Relaxed structures from a DFT study of Al on Si's site at the Si core of the basal 30° Shockley partial in SiC (P63mc)

They can include metastable forms and reference structures, such as a clean host or a free molecule. Learned potentials proposed many of the starting structures, and made any amorphous part.

The defect in the dipole's cell (AlC448Si447, charge +1), relaxed in r2SCAN:
896
Lattice="19.1785 -20.1684 -0.681 18.2296 20.1684 0.7312 0 0 12.3107" pbc="T T T"
C 20.716 -0.312 0.032
Si 11.869 0.265 0.05
Si 17.146 0.311 0.041
Si 20.818 -2.202 0.146
C 15.397 -0.33 0.094
C 17.272 -17.958 0.18
Si 20.837 -17.333 0.187
C 20.888 -15.443 0.242
C 20.897 -5.354 0.249
Si 19.105 -4.73 0.235
C 19.054 -2.834 0.167
C 24.436 -2.809 0.202
Si 15.491 -2.219 0.199
Si 26.214 -2.149 0.229
C 15.554 -15.434 0.276
Si 19.116 -14.808 0.252
C 19.142 -12.914 0.286
C 24.502 -12.928 0.311
Si 15.587 -12.286 0.32
Si 20.927 -12.291 0.288
C 15.593 -10.403 0.323
C 20.932 -10.399 0.302
Si 17.37 -9.771 0.301
Si 22.714 -9.766 0.323
C 17.362 -7.879 0.286
C 22.706 -7.863 0.319
Si 15.582 -7.26 0.3
Si 20.918 -7.246 0.287
C 15.563 -5.375 0.275
Si 13.782 -4.755 0.314
Si 24.471 -4.705 0.285
C 13.743 -2.863 0.279
Si 10.25 -2.318 0.338
C 13.807 -12.903 0.361
C 10.257 -10.39 0.428
C 26.288 -10.406 0.383
Si 12.037 -9.772 0.375
Si 28.071 -9.773 0.448
C 12.033 -7.892 0.357
Si 10.253 -7.284 0.418
Si 26.284 -7.22 0.391
C 10.25 -5.413 0.422
C 26.279 -5.307 0.36
C 28.067 -7.859 0.473
Si 8.479 -4.784 0.495
Si 29.892 -4.71 0.535
C 8.486 -2.906 0.534
C 31.671 -5.352 0.587
C 29.933 -2.81 0.592
Si 4.998 -2.221 0.646
Si 8.667 0.248 0.59
C 3.219 -2.844 0.659
Si 31.749 -2.197 0.674
C 5.074 -0.328 0.744
C 31.866 -0.298 0.82
Si 3.326 0.312 0.77
Si 35.424 0.321 0.824
Si 30.135 0.358 0.832
C 3.426 2.202 0.867
Si 7.051 2.786 0.935
Si 33.746 2.847 0.946
C 8.848 2.114 0.988
C 30.213 2.241 1.006
C 7.091 4.684 0.993
Si 5.304 5.337 0.96
Si 7.112 7.857 1.038
Si 28.495 2.95 1.12
Si 10.699 5.295 1.121
Si 32.023 5.379 1.061
C 10.691 7.21 1.122
C 28.486 4.808 1.173
Si 26.709 5.422 1.247
C 26.71 7.297 1.237
Si 12.473 7.851 1.205
Si 28.488 7.908 1.174
C 12.465 9.752 1.214
Si 24.926 10.402 1.229
C 24.929 12.282 1.223
Si 12.473 12.919 1.242
C 24.995 2.267 1.333
C 12.499 4.683 1.26
C 23.18 4.757 1.332
Si 16.077 5.35 1.331
C 16.053 7.246 1.285
C 21.384 7.267 1.314
Si 17.828 7.877 1.307
Si 23.152 7.901 1.289
C 17.818 9.766 1.292
C 23.149 9.778 1.268
Si 14.249 10.388 1.259
Si 19.596 10.4 1.293
C 14.253 12.29 1.277
C 19.603 12.293 1.298
Si 17.828 12.915 1.305
Si 23.158 12.91 1.269
C 17.852 14.805 1.333
C 23.174 14.792 1.299
Si 16.081 15.437 1.33
Si 21.41 15.431 1.333
C 14.342 2.189 1.428
C 19.707 2.216 1.441
Si 12.525 2.785 1.357
Si 17.917 2.838 1.436
Si 23.215 2.874 1.387
C 17.866 4.726 1.365
Si 21.401 5.377 1.351
C 16.131 17.333 1.388
Si 17.923 17.963 1.407
Si 25.078 0.382 1.476
C 18.003 19.858 1.485
C 18.061 -0.322 1.585
C 23.359 -0.295 1.569
Si 14.453 0.298 1.606
Si 19.806 0.321 1.551
C 19.932 -17.959 1.711
Si 18.171 -17.328 1.727
C 16.394 -2.846 1.737
C 21.732 -2.822 1.708
Si 18.149 -2.211 1.694
Si 23.502 -2.188 1.706
C 12.664 -0.352 1.698
C 18.217 -15.439 1.785
Si 16.45 -14.803 1.815
Si 21.794 -14.816 1.791
C 16.472 -12.912 1.849
C 21.819 -12.917 1.824
Si 18.254 -12.289 1.83
Si 23.607 -12.296 1.848
C 18.26 -10.401 1.838
Si 20.039 -9.769 1.838
C 14.695 -7.88 1.848
C 20.031 -7.872 1.827
Si 18.248 -7.253 1.819
C 18.226 -5.365 1.785
C 23.58 -5.339 1.826
Si 16.441 -4.739 1.796
Si 21.781 -4.721 1.782
C 27.187 -2.742 1.836
Si 12.828 -2.234 1.81
Si 12.926 -12.272 1.91
C 12.928 -10.397 1.905
C 23.61 -10.398 1.868
Si 14.703 -9.77 1.865
Si 25.394 -9.765 1.913
C 25.387 -7.852 1.92
Si 12.913 -7.265 1.884
Si 23.596 -7.237 1.864
C 12.894 -5.379 1.869
Si 11.114 -4.757 1.944
Si 27.182 -4.675 1.909
Si 9.364 -9.771 1.975
C 9.362 -7.898 1.962
Si 7.589 -7.274 2.022
Si 28.965 -7.232 2.029
C 7.598 -5.4 2.045
C 28.971 -5.323 2.044
C 11.068 -2.832 1.952
Si 5.838 -4.749 2.103
Si 32.581 -4.725 2.148
Si 7.665 -2.259 2.115
Si 29.014 -2.185 2.11
C 5.876 -2.856 2.16
C 32.629 -2.825 2.21
Si 2.349 -2.209 2.209
C 7.827 -0.367 2.193
Si 34.432 -2.203 2.252
C 2.42 -0.314 2.286
C 29.15 -0.274 2.337
C 34.515 -0.306 2.349
Si 0.669 0.319 2.306
Si 6.026 0.287 2.273
Si 32.762 0.333 2.372
C 6.126 2.174 2.441
Si 4.345 2.819 2.424
C 32.847 2.22 2.48
Si 31.103 2.869 2.545
C 4.395 4.712 2.482
Si 9.782 2.726 2.619
C 9.792 4.645 2.624
C 31.127 4.752 2.605
Si 8.002 5.307 2.557
C 8.008 7.22 2.583
Si 27.595 0.54 2.726
C 27.593 2.336 2.702
Si 29.373 5.421 2.69
C 29.377 7.294 2.703
Si 9.793 7.846 2.651
C 9.787 9.753 2.677
Si 11.57 10.389 2.743
Si 25.82 2.93 2.847
C 25.825 4.792 2.81
Si 13.396 5.328 2.801
C 13.376 7.23 2.76
C 24.043 7.284 2.826
Si 15.154 7.865 2.811
Si 25.817 7.908 2.781
C 15.144 9.759 2.805
C 20.486 9.772 2.831
C 25.815 9.779 2.76
Si 16.925 10.394 2.828
Si 22.261 10.405 2.811
C 11.569 12.299 2.767
C 16.931 12.291 2.839
C 22.267 12.292 2.811
Si 15.152 12.914 2.825
Si 20.495 12.916 2.837
C 11.608 2.135 2.898
C 22.355 2.231 2.948
C 15.192 4.713 2.871
C 20.527 4.737 2.902
Si 18.744 5.362 2.896
Si 24.048 5.403 2.855
C 18.721 7.256 2.853
Si 20.492 7.887 2.85
C 15.176 14.808 2.854
C 20.516 14.802 2.866
Si 18.749 15.435 2.881
C 18.795 17.33 2.936
C 17.039 2.206 2.984
Si 15.239 2.824 2.956
Si 20.572 2.85 2.966
C 15.406 -0.334 3.138
C 20.699 -0.313 3.11
C 26.034 -0.268 3.086
Si 17.15 0.31 3.099
Si 22.439 0.337 3.074
C 19.05 -2.835 3.247
Si 20.812 -2.201 3.225
C 17.27 -17.956 3.255
Si 20.839 -17.333 3.262
C 20.889 -15.443 3.319
Si 19.117 -14.808 3.329
C 15.563 -5.376 3.349
C 20.895 -5.355 3.327
Si 19.103 -4.73 3.314
C 13.743 -2.867 3.335
C 24.441 -2.796 3.281
Si 15.492 -2.223 3.263
Si 26.225 -2.162 3.317
Si 11.793 0.255 3.298
C 15.554 -15.433 3.352
C 13.807 -12.902 3.437
C 19.142 -12.913 3.363
C 24.5 -12.925 3.389
Si 15.588 -12.285 3.396
Si 20.927 -12.291 3.365
C 15.593 -10.403 3.398
C 20.932 -10.399 3.379
Si 17.37 -9.771 3.378
Si 22.714 -9.767 3.401
C 12.033 -7.892 3.434
C 17.362 -7.879 3.362
C 22.705 -7.865 3.398
Si 15.583 -7.26 3.377
Si 20.917 -7.247 3.365
C 26.278 -5.308 3.441
Si 13.783 -4.757 3.386
Si 24.473 -4.703 3.364
C 10.257 -10.388 3.505
C 26.288 -10.406 3.461
Si 12.037 -9.772 3.451
Si 28.071 -9.773 3.526
Si 10.253 -7.285 3.486
Si 26.283 -7.222 3.47
C 10.248 -5.415 3.492
C 28.066 -7.859 3.551
Si 8.476 -4.789 3.584
Si 29.888 -4.701 3.612
C 8.475 -2.917 3.645
Si 10.23 -2.316 3.598
C 31.667 -5.347 3.664
C 3.22 -2.844 3.731
C 29.919 -2.788 3.665
Si 5 -2.221 3.715
Si 31.74 -2.193 3.749
C 5.083 -0.327 3.787
Si 3.331 0.312 3.827
Si 8.595 0.262 3.84
C 31.829 -0.292 3.889
Si 35.423 0.322 3.898
C 3.429 2.201 3.941
Si 30.095 0.378 3.974
Si 7.037 2.802 4.02
Si 33.745 2.85 4.023
Si 5.301 5.341 4.038
C 8.813 2.138 4.084
C 30.197 2.252 4.087
C 7.083 4.694 4.072
Si 32.023 5.379 4.137
Si 7.112 7.857 4.116
C 10.219 -0.506 4.161
Si 28.477 2.946 4.239
C 28.481 4.804 4.24
Si 10.701 5.295 4.196
C 10.691 7.21 4.199
Si 28.487 7.911 4.25
C 12.504 4.688 4.331
Si 26.707 5.423 4.328
C 26.709 7.297 4.314
Si 12.474 7.85 4.282
C 12.465 9.752 4.291
C 23.15 9.778 4.345
Si 14.248 10.389 4.337
Si 24.926 10.403 4.306
C 24.929 12.283 4.3
Si 12.471 12.921 4.32
Si 23.159 12.911 4.345
C 24.987 2.26 4.414
Si 12.538 2.795 4.428
C 17.865 4.725 4.443
C 23.18 4.756 4.411
Si 16.076 5.348 4.41
Si 21.4 5.377 4.429
C 16.052 7.245 4.363
C 21.384 7.267 4.392
Si 17.827 7.877 4.385
Si 23.152 7.901 4.367
C 17.818 9.766 4.37
Si 19.596 10.4 4.371
C 14.251 12.292 4.355
C 19.603 12.293 4.376
Si 17.827 12.915 4.383
C 17.852 14.805 4.411
C 23.174 14.793 4.371
Si 16.081 15.437 4.407
Si 21.41 15.432 4.408
C 14.359 2.191 4.5
C 19.705 2.215 4.521
Si 17.914 2.836 4.515
Si 23.211 2.872 4.467
C 16.131 17.333 4.463
Si 17.924 17.963 4.484
C 23.346 -0.294 4.621
Si 19.795 0.32 4.632
Si 25.07 0.372 4.569
C 18.001 19.859 4.562
C 18.043 -0.321 4.667
Si 14.538 0.297 4.669
C 19.935 -17.96 4.787
Si 18.172 -17.328 4.803
C 16.383 -2.843 4.816
C 21.73 -2.824 4.783
Si 18.142 -2.21 4.773
Si 23.496 -2.183 4.783
C 12.849 -0.367 4.755
C 18.217 -15.439 4.861
Si 16.45 -14.802 4.892
Si 21.791 -14.812 4.87
C 16.472 -12.911 4.927
C 21.818 -12.915 4.903
Si 18.254 -12.289 4.908
Si 23.607 -12.296 4.926
C 18.26 -10.401 4.916
C 23.61 -10.398 4.947
Si 14.708 -9.775 4.943
Si 20.039 -9.769 4.916
C 14.706 -7.893 4.925
C 20.029 -7.872 4.905
Si 18.246 -7.253 4.897
Si 23.596 -7.236 4.941
C 12.928 -5.418 4.946
C 18.222 -5.364 4.863
C 23.58 -5.339 4.902
Si 16.436 -4.738 4.875
Si 21.78 -4.721 4.86
C 27.19 -2.74 4.915
Si 12.874 -2.261 4.884
Si 12.926 -12.271 4.987
C 12.929 -10.395 4.982
Si 25.393 -9.765 4.991
C 9.365 -7.889 5.04
C 25.387 -7.852 4.999
Si 12.93 -7.285 4.961
Si 11.154 -4.837 5.019
Si 27.185 -4.672 4.989
C 11.168 -3.008 5.021
Si 9.366 -9.767 5.053
Si 7.588 -7.276 5.101
Si 28.965 -7.231 5.106
C 7.59 -5.404 5.125
C 28.972 -5.321 5.121
Si 5.829 -4.755 5.181
Si 32.582 -4.724 5.224
C 5.843 -2.869 5.239
Si 7.602 -2.251 5.197
Si 29.016 -2.156 5.207
C 32.63 -2.824 5.28
Si 2.356 -2.209 5.286
Si 34.432 -2.202 5.325
C 7.615 -0.358 5.294
C 2.439 -0.313 5.361
C 34.517 -0.305 5.415
Si 0.678 0.318 5.381
Si 5.929 0.303 5.364
Si 32.767 0.335 5.443
C 29.143 -0.256 5.47
C 6.101 2.188 5.521
Si 4.335 2.831 5.504
C 32.846 2.223 5.553
Si 31.102 2.873 5.627
C 4.389 4.72 5.561
Si 8.004 5.308 5.634
Si 9.8 2.739 5.686
C 9.798 4.652 5.701
C 31.127 4.755 5.681
C 8.009 7.22 5.66
Si 9.794 7.846 5.729
C 27.586 2.376 5.78
Si 29.374 5.426 5.762
C 13.375 7.228 5.839
C 29.377 7.298 5.775
C 9.788 9.753 5.755
C 25.816 9.781 5.838
Si 11.57 10.389 5.82
C 11.569 12.299 5.844
C 10.245 -0.515 5.9
Si 25.831 2.937 5.918
C 25.82 4.801 5.887
Si 13.394 5.325 5.882
Si 24.047 5.406 5.933
C 18.722 7.256 5.931
C 24.042 7.286 5.904
Si 15.154 7.865 5.889
Si 20.493 7.887 5.928
Si 25.816 7.909 5.859
C 15.144 9.759 5.883
C 20.486 9.772 5.909
Si 16.925 10.394 5.906
Si 22.262 10.405 5.889
C 16.931 12.291 5.917
C 22.269 12.293 5.888
Si 15.152 12.914 5.903
Si 20.496 12.916 5.915
C 15.177 14.808 5.93
C 20.518 14.803 5.943
C 11.639 2.154 5.958
C 22.359 2.23 6.028
Si 15.236 2.823 6.037
Si 20.575 2.849 6.045
C 15.191 4.712 5.952
C 20.529 4.736 5.98
Si 18.745 5.362 5.974
Si 18.751 15.436 5.958
C 18.798 17.331 6.013
C 25.943 -0.286 6.093
Si 22.449 0.336 6.147
Si 27.581 0.558 6.143
C 17.037 2.206 6.067
C 15.397 -0.33 6.25
C 20.707 -0.313 6.187
Si 11.869 0.265 6.205
Si 17.146 0.311 6.198
C 17.271 -17.956 6.33
Si 20.837 -17.333 6.341
C 19.051 -2.835 6.323
Si 20.814 -2.202 6.303
C 15.554 -15.432 6.428
C 20.888 -15.443 6.397
Si 19.115 -14.808 6.407
C 19.141 -12.913 6.441
Si 20.926 -12.291 6.443
C 17.362 -7.879 6.442
Si 20.917 -7.247 6.443
C 15.563 -5.375 6.43
C 20.896 -5.355 6.405
Si 19.103 -4.73 6.391
Si 24.47 -4.703 6.442
C 13.743 -2.863 6.434
C 24.429 -2.803 6.357
Si 15.491 -2.219 6.354
Si 26.204 -2.148 6.376
C 13.807 -12.9 6.514
C 24.502 -12.928 6.467
Si 15.587 -12.285 6.475
C 15.593 -10.402 6.479
C 20.932 -10.399 6.457
C 26.288 -10.405 6.539
Si 12.038 -9.771 6.53
Si 17.37 -9.771 6.457
Si 22.714 -9.766 6.479
C 12.033 -7.891 6.512
C 22.705 -7.863 6.476
Si 15.583 -7.26 6.456
Si 26.284 -7.219 6.549
C 26.279 -5.304 6.519
Si 13.782 -4.755 6.469
Si 10.25 -2.318 6.493
C 10.257 -10.388 6.582
Si 28.071 -9.773 6.603
C 28.066 -7.858 6.628
Si 10.253 -7.284 6.573
C 10.249 -5.413 6.577
C 31.672 -5.35 6.741
Si 8.479 -4.784 6.65
Si 29.895 -4.703 6.688
C 8.487 -2.906 6.69
C 29.937 -2.799 6.738
Si 8.667 0.247 6.746
C 3.219 -2.844 6.815
Si 4.998 -2.221 6.801
Si 31.755 -2.193 6.825
C 5.073 -0.327 6.899
Si 3.325 0.312 6.925
C 31.88 -0.296 6.962
Si 35.425 0.322 6.971
Si 30.151 0.353 7.034
C 3.425 2.202 7.022
C 8.848 2.114 7.143
Si 7.051 2.786 7.09
Si 33.745 2.85 7.099
C 7.091 4.684 7.148
Si 5.304 5.337 7.115
C 30.204 2.247 7.162
Si 32.023 5.381 7.215
Si 7.112 7.857 7.194
Si 28.486 2.981 7.298
C 28.492 4.832 7.317
Si 10.699 5.295 7.277
C 10.691 7.21 7.278
Si 28.488 7.91 7.327
C 12.499 4.683 7.415
Si 26.71 5.427 7.404
C 16.053 7.246 7.44
C 26.709 7.3 7.391
Si 12.473 7.851 7.36
Si 23.153 7.9 7.445
C 12.465 9.753 7.369
C 17.818 9.766 7.447
C 23.15 9.778 7.423
Si 14.249 10.388 7.415
Si 19.596 10.4 7.448
Si 24.926 10.402 7.385
C 14.253 12.291 7.432
C 24.929 12.282 7.379
Si 12.473 12.92 7.397
Si 23.158 12.91 7.425
C 25.001 2.254 7.492
Si 12.525 2.785 7.512
Si 23.221 2.869 7.546
C 17.867 4.726 7.52
C 23.183 4.754 7.489
Si 16.077 5.35 7.487
Si 21.403 5.375 7.507
C 21.385 7.265 7.47
Si 17.828 7.877 7.462
C 19.603 12.293 7.453
Si 17.828 12.915 7.46
C 17.852 14.805 7.488
C 23.174 14.792 7.454
Si 16.082 15.437 7.484
Si 21.41 15.432 7.488
C 16.131 17.334 7.538
Si 25.076 0.361 7.64
C 14.342 2.189 7.583
C 19.708 2.215 7.598
Si 17.917 2.837 7.593
Si 17.924 17.963 7.56
C 18.003 19.859 7.634
C 18.062 -0.322 7.744
C 23.351 -0.298 7.716
Si 19.807 0.321 7.71
Si 14.453 0.298 7.762
C 19.931 -17.96 7.865
Si 18.169 -17.329 7.881
C 18.216 -15.44 7.939
Si 21.794 -14.816 7.946
C 18.225 -5.365 7.941
Si 21.78 -4.721 7.938
C 16.394 -2.846 7.893
C 21.731 -2.823 7.863
Si 18.149 -2.211 7.851
Si 23.5 -2.187 7.864
C 12.664 -0.352 7.853
Si 16.449 -14.803 7.97
C 16.471 -12.912 8.005
C 21.819 -12.917 7.98
Si 18.253 -12.289 7.986
Si 23.607 -12.296 8.003
C 18.26 -10.402 7.994
C 23.61 -10.398 8.024
Si 14.704 -9.769 8.021
Si 20.039 -9.769 7.993
C 14.695 -7.88 8.003
C 20.03 -7.873 7.983
Si 12.914 -7.264 8.039
Si 18.247 -7.253 7.975
Si 23.597 -7.235 8.02
C 12.895 -5.379 8.024
C 23.581 -5.336 7.982
Si 16.441 -4.739 7.952
C 27.207 -2.72 7.983
Si 12.829 -2.234 7.966
Si 12.927 -12.269 8.065
C 12.929 -10.395 8.06
Si 9.365 -9.772 8.131
Si 25.394 -9.764 8.069
C 9.363 -7.898 8.118
C 25.387 -7.85 8.077
Si 11.114 -4.757 8.1
Si 27.191 -4.662 8.063
C 11.068 -2.832 8.107
Si 7.589 -7.274 8.178
Si 28.966 -7.23 8.183
C 7.598 -5.4 8.2
C 28.975 -5.322 8.196
Si 5.838 -4.749 8.258
Si 32.584 -4.726 8.303
C 5.876 -2.856 8.315
Si 7.665 -2.259 8.271
Si 29.057 -2.167 8.282
C 7.827 -0.367 8.349
C 32.636 -2.827 8.36
Si 2.348 -2.209 8.364
Si 34.437 -2.202 8.404
C 2.418 -0.314 8.441
Si 6.026 0.287 8.429
C 34.533 -0.307 8.496
Si 0.667 0.318 8.46
Si 32.786 0.332 8.524
Si 27.655 0.554 8.515
C 29.293 -0.294 8.57
C 6.126 2.174 8.596
C 32.853 2.222 8.63
Si 4.345 2.819 8.579
C 4.395 4.712 8.638
Si 31.105 2.87 8.703
Si 8.002 5.307 8.712
C 8.009 7.22 8.738
Si 9.781 2.726 8.774
C 9.792 4.645 8.78
C 31.129 4.756 8.758
Si 29.378 5.432 8.843
Si 9.793 7.847 8.806
C 9.787 9.754 8.832
C 27.63 2.374 8.864
C 13.376 7.23 8.915
C 29.379 7.303 8.856
Si 25.817 7.908 8.937
C 25.816 9.779 8.916
Si 11.57 10.389 8.898
C 11.57 12.299 8.922
Si 25.856 2.924 8.997
C 15.192 4.713 9.027
C 25.83 4.792 8.963
Si 13.396 5.328 8.956
Si 24.054 5.401 9.01
C 18.722 7.255 9.008
C 24.044 7.283 8.982
Si 15.155 7.865 8.966
Si 20.493 7.886 9.005
C 15.144 9.759 8.96
C 20.486 9.771 8.986
Si 16.926 10.394 8.983
Si 22.262 10.405 8.966
C 16.932 12.291 8.994
C 22.267 12.292 8.966
Si 15.154 12.913 8.981
Si 20.495 12.916 8.993
C 15.179 14.807 9.008
C 20.516 14.802 9.021
Si 18.749 15.436 9.036
C 11.608 2.135 9.054
C 17.039 2.206 9.14
C 22.361 2.23 9.106
Si 15.239 2.824 9.111
Si 20.576 2.849 9.122
C 20.529 4.736 9.058
Si 18.745 5.362 9.052
C 18.793 17.33 9.091
C 26.084 -0.241 9.215
Si 22.451 0.337 9.231
C 15.406 -0.334 9.294
C 20.708 -0.312 9.27
Si 17.151 0.311 9.255
C 17.272 -17.958 9.411
Si 20.837 -17.334 9.417
C 19.052 -2.834 9.404
C 24.453 -2.788 9.432
Si 15.492 -2.222 9.419
Si 20.815 -2.202 9.382
C 15.554 -15.434 9.508
C 20.888 -15.443 9.475
Si 19.115 -14.809 9.484
C 19.141 -12.914 9.519
C 24.5 -12.925 9.544
Si 20.927 -12.291 9.521
C 20.932 -10.399 9.535
Si 17.37 -9.771 9.534
C 17.362 -7.879 9.518
Si 15.583 -7.26 9.533
Si 20.917 -7.247 9.521
C 15.563 -5.376 9.505
C 20.896 -5.355 9.483
Si 13.783 -4.757 9.542
Si 19.104 -4.73 9.469
Si 24.479 -4.695 9.518
C 13.743 -2.867 9.491
Si 26.243 -2.13 9.459
Si 11.793 0.255 9.454
C 13.807 -12.902 9.593
Si 15.587 -12.286 9.552
C 15.593 -10.403 9.553
C 26.288 -10.406 9.616
Si 12.038 -9.772 9.606
Si 22.714 -9.766 9.556
C 12.034 -7.892 9.589
C 22.705 -7.865 9.553
Si 10.253 -7.285 9.641
Si 26.286 -7.217 9.625
C 10.248 -5.415 9.648
C 26.284 -5.301 9.594
C 10.258 -10.389 9.662
Si 28.071 -9.772 9.681
C 28.067 -7.858 9.705
Si 8.476 -4.79 9.739
C 31.675 -5.355 9.819
Si 29.898 -4.712 9.767
C 8.475 -2.917 9.8
C 29.946 -2.819 9.82
Si 10.229 -2.316 9.754
C 3.219 -2.844 9.886
Si 5 -2.221 9.871
Si 31.76 -2.192 9.906
C 5.082 -0.327 9.943
C 31.903 -0.296 10.044
Si 3.329 0.311 9.983
Si 8.594 0.262 9.995
Si 30.167 0.348 10.103
Si 35.427 0.321 10.055
C 3.428 2.201 10.097
C 8.813 2.138 10.24
C 30.222 2.243 10.243
Si 7.037 2.802 10.175
Si 33.747 2.847 10.178
C 7.083 4.694 10.227
Si 5.301 5.341 10.194
C 10.219 -0.507 10.316
Si 32.023 5.379 10.293
Si 7.112 7.857 10.271
Si 28.499 2.957 10.379
C 28.495 4.82 10.392
Si 10.7 5.295 10.351
C 10.691 7.21 10.354
Si 12.474 7.85 10.438
Si 28.488 7.91 10.407
C 12.465 9.752 10.446
C 12.504 4.688 10.486
Si 26.715 5.423 10.48
C 16.053 7.245 10.518
C 21.384 7.266 10.547
C 26.71 7.298 10.469
Si 17.827 7.876 10.54
Si 23.153 7.901 10.521
C 17.818 9.765 10.525
C 23.15 9.778 10.5
Si 14.25 10.388 10.492
Si 19.596 10.4 10.526
Si 24.926 10.403 10.462
C 14.254 12.289 10.51
C 19.603 12.293 10.531
C 24.929 12.283 10.455
Si 12.474 12.918 10.475
Si 17.828 12.915 10.538
Si 23.158 12.911 10.5
C 23.174 14.793 10.527
C 25.003 2.264 10.568
Si 12.538 2.795 10.583
Si 23.224 2.871 10.621
C 17.865 4.725 10.598
C 23.183 4.756 10.565
Si 16.076 5.348 10.565
Si 21.403 5.376 10.583
C 17.852 14.805 10.566
Si 16.082 15.437 10.563
Si 21.41 15.432 10.563
C 16.131 17.333 10.619
Si 17.924 17.963 10.64
Si 25.108 0.377 10.719
C 14.359 2.191 10.655
C 19.706 2.215 10.676
Si 17.915 2.836 10.67
C 18.003 19.858 10.719
C 18.046 -0.32 10.823
C 23.376 -0.295 10.783
Si 14.537 0.297 10.824
Si 19.8 0.32 10.788
C 19.934 -17.961 10.943
C 21.737 -2.821 10.938
Si 18.144 -2.21 10.928
Si 23.509 -2.186 10.938
C 12.848 -0.367 10.91
Si 18.171 -17.33 10.96
C 18.217 -15.44 11.018
Si 16.45 -14.804 11.048
Si 21.791 -14.812 11.025
C 18.222 -5.364 11.019
Si 16.436 -4.737 11.03
Si 21.783 -4.72 11.014
C 16.384 -2.842 10.972
Si 12.874 -2.261 11.039
C 16.471 -12.912 11.083
C 21.818 -12.915 11.058
Si 12.925 -12.272 11.144
Si 18.253 -12.289 11.063
Si 23.607 -12.296 11.082
C 12.928 -10.396 11.138
C 18.26 -10.402 11.071
C 23.61 -10.398 11.102
Si 14.708 -9.776 11.099
Si 20.039 -9.769 11.071
Si 25.394 -9.764 11.145
C 14.706 -7.893 11.081
C 20.029 -7.872 11.06
Si 12.93 -7.285 11.117
Si 18.246 -7.253 11.052
Si 23.597 -7.235 11.094
C 12.928 -5.418 11.102
C 23.583 -5.338 11.054
Si 27.19 -4.664 11.142
C 27.205 -2.728 11.07
Si 9.366 -9.768 11.209
C 9.365 -7.89 11.196
C 25.388 -7.851 11.152
Si 11.154 -4.837 11.174
C 11.168 -3.008 11.176
Si 7.588 -7.276 11.257
Si 28.966 -7.232 11.262
C 7.59 -5.404 11.28
C 28.974 -5.325 11.276
Si 5.828 -4.755 11.337
Si 29.054 -2.168 11.346
Si 32.583 -4.727 11.381
C 5.843 -2.869 11.395
C 32.633 -2.828 11.444
Si 7.602 -2.251 11.352
Si 2.355 -2.209 11.442
C 7.615 -0.358 11.449
Si 34.435 -2.203 11.485
C 2.438 -0.314 11.518
Si 0.677 0.317 11.539
Si 5.929 0.303 11.52
C 29.287 -0.315 11.576
C 34.529 -0.308 11.583
Si 32.781 0.329 11.604
C 6.101 2.188 11.676
C 32.855 2.219 11.713
Si 4.334 2.831 11.659
C 4.388 4.72 11.716
Al 27.621 0.52 11.842
Si 9.8 2.739 11.842
Si 31.111 2.869 11.775
C 31.129 4.753 11.839
Si 8.004 5.308 11.789
C 8.009 7.22 11.816
C 27.609 2.414 11.927
C 9.798 4.652 11.856
Si 29.374 5.421 11.92
C 29.377 7.294 11.937
Si 9.794 7.846 11.884
C 9.788 9.753 11.91
C 25.82 4.806 12.041
Si 13.394 5.325 12.037
C 13.375 7.228 11.994
Si 15.154 7.864 12.045
Si 25.817 7.908 12.014
C 15.144 9.758 12.038
C 25.817 9.78 11.994
Si 11.57 10.389 11.976
Si 22.262 10.405 12.044
C 11.57 12.298 12
C 22.269 12.293 12.044
C 10.245 -0.515 12.055
C 11.639 2.154 12.113
Si 25.851 2.941 12.069
C 15.191 4.712 12.107
C 20.529 4.736 12.135
Si 18.745 5.362 12.129
Si 24.049 5.408 12.087
C 18.722 7.256 12.086
C 24.042 7.288 12.059
Si 20.493 7.887 12.083
C 20.486 9.772 12.064
Si 16.925 10.394 12.061
C 16.932 12.291 12.072
Si 15.153 12.913 12.058
Si 20.496 12.916 12.07
C 15.178 14.807 12.087
C 20.518 14.803 12.099
Si 18.75 15.436 12.114
C 17.037 2.206 12.222
C 22.361 2.23 12.18
Si 15.236 2.823 12.192
Si 20.576 2.849 12.198
C 18.797 17.331 12.169
C 25.975 -0.29 12.328
Si 22.462 0.337 12.303
